Relaxed structures: amorphous Hf59Si22Ta13La6 oxide

A learned potential made each cell by melting and quenching, and DFT then relaxed it at 0 K.

A cell of the glass, with its volume free (Hf19La2O65Si7Ta4), relaxed in r2SCAN+rVV10:
97
Lattice="10.8413 0 0 0 10.8413 0 0 0 10.8413" pbc="T T T"
O 0.888 6.96 0.027
O 5.502 3.902 0.096
Ta 10.626 0.31 0.169
O 8.342 2.457 0.175
Hf 4.994 5.772 0.338
O 3.576 0.981 0.556
Hf 9.297 4.15 0.729
Hf 7.504 0.722 1.066
O 3.305 6.786 1.092
Hf 7.386 7.837 1.122
O 0.934 1.572 1.206
Hf 1.606 5.543 1.249
O 2.931 3.962 1.427
O 6.966 9.681 1.461
O 8.189 5.699 1.587
Ta 2.667 2.092 1.744
O 9.452 0.313 1.756
O 5.637 6.968 2.036
O 10.645 5.578 2.123
O 9.612 3.087 2.423
O 9.094 7.897 2.376
O 2.724 9.125 2.379
Si 9.298 6.308 2.653
O 6.798 1.551 2.763
Hf 3.87 7.637 2.869
O 3.374 1.24 3.267
O 2.236 6.32 3.265
O 1.617 2.918 3.517
O 0.756 0.458 3.556
Ta 10.658 2.178 3.645
La 9.604 9.765 3.827
O 4.585 9.249 4
Hf 2.365 10.187 4.075
O 8.994 5.964 4.15
Si 6.401 1.665 4.306
O 7.146 8.497 4.501
O 0.821 8.95 4.468
O 9.42 1.134 4.731
O 5.093 2.6 4.703
Si 2.211 6.141 4.881
Si 5.917 9.457 4.887
O 6.328 0.168 4.969
Hf 3.04 2.671 5.1
O 10.49 3.322 5.239
O 2.048 4.588 5.242
O 3.694 6.905 5.174
O 7.388 2.515 5.322
Hf 8.082 6.961 5.595
O 3.027 0.669 5.651
O 6.713 5.418 5.781
O 9.49 8.406 5.818
O 1.054 6.697 5.875
O 2.655 9.038 6.118
Hf 6.044 3.744 6.414
Si 3.88 8.073 6.403
O 5.353 8.872 6.354
Hf 9.11 2.258 6.476
O 4.029 3.935 6.505
Hf 0.372 4.752 6.568
O 9.36 5.599 6.611
Hf 0.485 8.715 6.566
O 0.693 10.716 6.677
O 1.807 2.315 6.893
Si 2.041 0.685 7.005
O 8.908 0.702 7.578
O 7.382 7.192 7.626
O 7.725 3.328 7.673
O 10.284 3.396 7.825
O 4.087 7.498 7.888
O 1.768 4.688 8.076
Hf 8.093 5.399 8.192
O 2.809 0.199 8.328
O 9.823 9.166 8.334
O 5.181 2.353 8.36
O 5.891 4.775 8.358
O 1.137 7.979 8.388
O 7.179 9.835 8.405
Hf 3.817 4.193 8.512
Hf 5.95 8.346 8.559
Si 8.689 10.319 8.585
O 9.888 6.128 8.977
Hf 0.955 3.125 9.168
Hf 4.306 0.88 9.546
O 0.241 1.291 9.489
O 2.896 2.724 9.548
O 4.7 9.672 9.547
Hf 6.747 3.032 9.669
Ta 10.414 7.73 9.667
O 3.607 5.734 9.792
O 8.035 4.675 10.039
La 2.773 8.33 9.956
O 8.851 10.809 10.161
O 6.125 7.222 10.288
O 6.2 1.163 10.415
O 8.768 8.037 10.543
O 0.594 9.536 10.73
O 0.384 4.161 10.83

A cell of the glass, with its volume free (Hf19La2O65Si7Ta4), relaxed in r2SCAN+rVV10:
97
Lattice="10.7503 0 0 0 10.7503 0 0 0 10.7503" pbc="T T T"
O 0.863 4.833 0.131
Si 6.445 7 0.166
O 10.672 7.314 0.24
O 2.754 9.91 0.29
O 5.314 10.096 0.315
O 8.546 3.803 0.354
O 6.463 5.418 0.605
Hf 0.966 10.725 0.626
O 6.058 2.917 0.832
O 7.978 10.253 0.83
Hf 6.329 0.874 1.189
La 3.483 7.773 1.381
O 6.102 7.759 1.603
O 3.386 5.541 1.79
O 0.032 3.147 1.922
O 10.506 9.62 1.853
Hf 1.545 4.784 2.043
O 8.049 1.678 2.179
Hf 10.061 7.488 2.217
O 4.7 1.348 2.39
O 9.512 5.635 2.365
O 1.801 0.696 2.533
Hf 8.798 3.702 2.49
La 4.807 3.946 2.59
O 2.584 3.208 2.652
O 1.191 6.795 2.662
Hf 8.881 10.656 2.702
O 8.343 8.427 2.835
Si 6.711 8.573 2.886
O 6.592 10.209 2.889
O 3.577 9.303 3.08
O 7.009 4.258 3.24
Ta 3.499 0.346 3.417
O 10.263 1.098 3.723
Hf 1.077 2.384 3.839
O 1.075 4.574 4.057
O 6.037 7.898 4.164
O 9.232 3.46 4.38
O 10.269 7.705 4.457
Ta 0.853 6.334 4.746
O 8.492 10.399 4.697
O 2.728 1.627 4.831
O 4.76 0.166 4.979
O 7.234 1.884 4.975
O 2.461 7.277 4.962
O 5.461 5.375 5.136
Hf 7.303 4.116 5.243
Hf 9.306 1.571 5.511
Hf 6.632 0.08 5.727
O 7.87 6.083 5.816
Hf 9.218 8.85 5.843
Ta 6.18 6.942 5.908
O 2.513 9.948 5.855
O 0.336 2.608 5.981
Si 2.948 8.4 6.022
O 0.209 5.633 6.295
O 7.263 8.783 6.317
O 10.472 10.458 6.265
O 4.47 8.104 6.434
Hf 3.651 0.934 6.587
O 8.613 3.374 6.71
O 6.109 3.461 6.779
O 8.185 0.732 7.054
O 5.601 0.908 7.281
Hf 10.468 3.969 7.349
O 3.541 2.806 7.4
O 2.098 8.11 7.41
O 10.133 8.263 7.478
O 3.294 5.662 7.639
Hf 1.006 9.844 7.669
O 5.733 6.384 7.765
O 2.101 0.775 7.995
Hf 7.343 2.282 8.01
Hf 4.793 4.45 7.958
Hf 3.871 7.362 8.477
O 9.346 2.853 8.838
O 1.04 3.421 8.762
O 3.966 9.462 8.752
O 10.509 6.026 8.861
O 8.668 9.829 9.111
Ta 2.724 2.469 9.193
O 6.575 3.901 9.184
Hf 9.554 8.074 9.366
O 0.455 9.571 9.615
O 3.803 3.886 9.708
O 4.023 1.184 9.826
O 7.321 1.269 9.902
O 2.3 6.932 9.95
Si 0.842 6.236 10.039
Si 4.06 10.335 10.092
Si 8.515 0.197 10.215
O 5.009 7.231 10.192
O 7.839 7.39 10.232
Hf 10.485 2.999 10.453
O 9.895 0.969 10.737
O 1.503 1.841 10.663
Si 6.954 3.985 10.745

A cell of the glass, with its volume free (Hf19La2O65Si7Ta4), relaxed in r2SCAN+rVV10:
97
Lattice="10.7499 0 0 0 10.7499 0 0 0 10.7499" pbc="T T T"
O 9.335 0.206 0.036
O 1.816 4.294 0.032
O 3.288 7.086 0.013
O 2.938 1.648 0.305
Hf 1.007 2.29 0.368
Hf 8.161 1.935 0.531
O 4.872 9.051 0.545
O 8.963 8.275 0.699
O 4.859 4.868 0.75
Hf 6.917 8.738 1.023
O 0.95 8.736 1.082
Hf 3.015 5.558 1.292
Hf 2.998 8.735 1.273
Hf 10.46 7.028 1.422
O 5.314 2.439 1.476
O 0.727 0.664 1.631
Hf 9.982 9.967 1.725
Si 5.182 3.936 2.074
O 6.672 7.206 2.13
O 1.092 5.767 2.221
O 7.734 10.122 2.185
O 0.6 3.145 2.27
O 8.098 2.135 2.444
O 9.182 5.85 2.441
O 3.235 7.197 2.486
O 3.755 4.288 2.915
O 6.353 4.455 3.013
O 3.369 9.811 2.965
O 10.309 8.297 3.122
Hf 10.602 4.646 3.446
O 9.749 0.233 3.495
Hf 0.654 1.474 3.487
Hf 7.346 6.085 3.553
Hf 7.668 0.658 3.749
O 2.773 1.95 3.74
O 5.596 0.795 3.797
Ta 3.862 0.391 4.275
O 10.101 2.673 4.485
O 8.62 4.652 4.532
La 3.508 7.629 4.636
Si 9.959 7.762 4.628
O 1.436 10.682 4.603
O 5.87 7.276 4.703
O 8.356 7.563 4.698
O 1.36 4.282 4.857
O 10.745 6.335 4.88
Hf 3.342 3.624 4.953
O 7.515 10.042 5.263
Si 8.915 3.324 5.373
O 4.508 9.582 5.434
O 7.677 2.253 5.478
O 4.148 5.469 5.507
O 5.125 3.003 5.578
O 10.48 8.88 5.667
Ta 6.719 8.475 5.905
Si 0.737 10.114 5.931
O 3.386 1.041 6.081
Si 6.317 2.495 6.514
O 2.401 6.762 6.589
O 9.638 3.799 6.741
Hf 0.68 5.163 6.693
O 1.994 9.428 6.743
O 10.747 0.425 6.901
O 2.657 4.206 7.006
O 6.016 1.012 7.094
Si 3.543 5.594 7.055
O 7.462 7.354 7.112
Hf 3.931 10.339 7.338
O 10.646 6.809 7.518
O 6.864 3.561 7.607
O 5.642 9.134 7.578
O 4.675 6.027 8.144
O 8.55 9.842 8.078
Hf 1.5 7.941 8.165
O 0.234 4.241 8.612
Hf 6.886 0.04 8.669
Ta 10.101 0.167 8.729
O 8.533 1.516 8.683
O 3.268 8.802 8.721
Hf 8.96 3.57 8.775
O 2.042 6.022 8.786
O 8.141 5.325 8.878
La 8.781 7.549 8.948
O 0.168 9.187 9.022
O 4.583 0.369 9.101
O 0.698 1.309 9.387
O 4.725 3.237 9.369
Hf 6.161 4.806 9.359
Hf 5.003 7.961 9.45
Si 1.005 5.18 9.676
O 6.815 9.028 9.748
O 6.296 6.642 10.15
O 7.317 3.467 10.322
O 10.721 6.238 10.34
O 6.555 0.874 10.522
Ta 4.693 1.784 10.453
O 9.829 3.002 10.642

A cell of the glass, with its volume free (Hf19LaO66Si7Ta5), relaxed in r2SCAN+rVV10:
98
Lattice="10.7708 0 0 0 10.7708 0 0 0 10.7708" pbc="T T T"
O 4.237 0.328 0.04
O 6.814 8.05 0.036
Hf 1.412 3.905 0.299
O 0.343 2.259 0.521
O 4.729 5.983 0.58
O 1.308 9.199 0.63
Hf 5.582 9.644 0.829
Hf 0.386 0.198 0.98
Si 3.8 7.306 0.978
O 8.053 3.477 1.239
Ta 0.392 7.679 1.192
O 0.276 5.277 1.339
O 2.263 6.927 1.28
O 9.705 9.255 1.265
O 9.094 1.107 1.579
Hf 3.817 1.76 1.629
Hf 6.347 4.821 1.583
O 8.159 6.157 1.59
O 5.015 3.423 1.782
O 4.586 8.226 2.08
O 2.079 0.849 2.161
O 2.342 3.741 2.196
O 5.191 0.355 2.311
O 6.925 9.131 2.444
O 10.287 7.18 2.925
Hf 8.634 10.102 2.862
Hf 8.687 2.66 3.036
Si 8.888 6.292 3.049
O 10.667 0.005 3.112
O 5.387 5.771 3.129
Hf 0.652 4.485 3.188
O 2.163 9.232 3.31
O 9.343 4.771 3.382
O 10.667 2.686 3.454
O 7.574 0.989 3.631
O 4.079 2.171 3.749
Hf 4.094 4.239 3.688
O 6.899 3.614 3.794
Hf 5.937 7.772 3.827
Ta 1.516 0.268 3.979
O 7.753 6.829 4.028
Hf 5.623 0.876 4.212
O 2.369 5.315 4.203
O 4.022 7.5 4.571
O 9.003 9.304 4.59
O 5.868 9.793 4.885
Ta 2.557 8.463 4.968
O 3.348 10.58 5.111
O 1.488 1.743 5.177
O 8.777 2.784 5.283
O 0.362 4.61 5.333
Si 7.249 3.323 5.372
O 1.135 7.207 5.446
O 0.853 9.807 5.426
O 4.487 4.237 5.604
Si 1.57 5.645 5.607
O 6.182 2.193 5.903
O 6.222 7.501 5.871
Hf 10.719 2.658 5.957
Hf 10.049 8.531 6.04
O 9.515 6.609 6.152
O 7.13 4.509 6.485
Hf 7.705 6.532 6.804
Si 3.31 10.38 6.753
O 2.974 8.811 6.854
Hf 6.298 9.37 6.855
O 2.336 5.419 6.976
O 8.253 8.621 7.089
O 10.23 1.099 7.154
Hf 5.215 3.726 7.341
O 4.706 10.672 7.463
O 2.263 0.545 7.57
O 0.778 3.348 7.645
O 7.294 0.023 7.931
O 3.345 3.177 8.009
Si 2.066 4.22 8.048
O 10.702 9.162 8.019
O 5.311 5.462 8.321
Ta 0.43 0.133 8.388
O 5.942 8.153 8.368
O 5.449 1.997 8.787
O 8.035 6.545 8.825
Si 6.81 1.094 9.045
O 7.91 2.271 9.129
Hf 3.466 1.312 9.254
O 1.952 4.916 9.478
La 8.502 9.04 9.516
Ta 5.758 6.784 9.685
O 9.91 0.357 9.869
O 1.63 0.517 9.897
O 9.93 4.068 9.978
O 6.85 0.109 10.401
O 6.833 5.2 10.437
O 10.165 7.202 10.446
O 4.258 8.138 10.383
Hf 8.858 5.613 10.471
Hf 9.137 2.323 10.648
O 3.06 2.651 10.668

A cell of the glass, with its volume free (Hf19La2O67Si8Ta4), relaxed in r2SCAN+rVV10:
100
Lattice="10.8727 0 0 0 10.8727 0 0 0 10.8727" pbc="T T T"
O 5.453 3.768 0.086
Hf 9.523 9.53 0.069
O 4.301 7.95 0.154
O 6.836 8.732 0.428
Ta 5.181 9.842 0.527
La 0.611 5.127 0.639
O 3.137 5.377 0.803
O 8.437 0.113 0.989
O 7.85 3.081 1.018
O 1.838 0.624 1.119
O 4.813 0.783 1.142
O 1.676 7.625 1.11
O 10.556 1.947 1.388
O 6.5 6.16 1.366
Hf 1.406 9.678 1.817
Ta 8.849 1.731 1.913
Hf 3.524 6.979 1.887
O 10.272 9.122 2.014
Hf 1.617 2.162 2.438
O 3.515 2.698 2.361
O 10.047 5.867 2.354
Si 4.692 1.607 2.523
O 3.242 9.106 2.511
O 0.789 3.922 2.609
O 5.99 9.843 2.612
Si 6.534 6.641 2.917
O 7.765 7.718 3.031
O 5.096 7.353 3.206
O 6.032 2.082 3.29
Hf 9.796 7.569 3.303
O 1.077 0.147 3.447
O 2.477 6.275 3.361
O 8.831 0.574 3.514
O 9.069 3.017 3.482
O 4.128 0.605 3.754
O 6.627 5.365 3.948
Hf 7.618 9.85 3.911
Hf 10.311 4.534 4.082
Hf 4.561 9.375 4.067
O 0.515 7.998 4.598
O 1.673 2.204 4.671
O 9.564 6.224 4.861
O 9.088 8.939 4.876
Si 1.056 0.698 4.974
O 4.574 3.739 4.994
O 1.211 4.808 5.065
Hf 1.993 6.761 5.13
O 7.093 0.483 5.225
Hf 8.666 1.908 5.194
Si 6.02 4.476 5.161
O 3.203 8.384 5.236
O 6.356 8.665 5.184
Hf 5.366 1.513 5.262
O 10.45 0.907 5.641
O 6.953 3.203 5.62
O 9.648 3.63 5.87
Hf 2.634 3.727 5.908
O 4.666 10.475 5.862
O 1.711 10.698 6.15
O 3.402 5.713 6.277
Hf 10.058 7.802 6.295
O 5.978 5.474 6.517
O 3.614 2.05 6.578
Hf 3.176 9.582 6.901
O 0.664 6.504 7.006
O 8.312 7.091 7.011
Ta 6.748 8.162 7.055
O 8.692 1.516 7.335
Si 4.613 6.072 7.298
O 4.811 7.709 7.269
O 5.812 1.429 7.488
O 10.437 9.276 7.497
O 7.221 9.801 7.617
Hf 10.392 0.32 7.719
O 1.865 4.147 7.719
La 8.508 4.31 7.735
Si 4.269 1.483 7.943
Si 0.961 5.428 8.232
O 2.293 8.429 8.18
O 3.522 0.12 8.359
Hf 7.334 0.701 8.728
O 4.43 5.343 8.7
O 0.899 1.083 8.851
O 10.436 4.885 8.874
O 6.644 7.338 8.929
O 3.897 2.344 9.247
O 9.131 10.751 9.335
O 7.372 2.662 9.382
O 1.739 6.154 9.502
O 5.938 10.682 9.924
Hf 2.38 1.089 10.099
O 7.644 5.078 10.1
Hf 2.363 8.226 10.093
Hf 3.703 4.204 10.206
Si 7.017 3.655 10.639
Ta 7.302 7.017 10.621
O 9.105 7.569 10.609
O 0.66 9.507 10.62
O 3.263 10.036 10.652
O 2.06 3.032 10.862
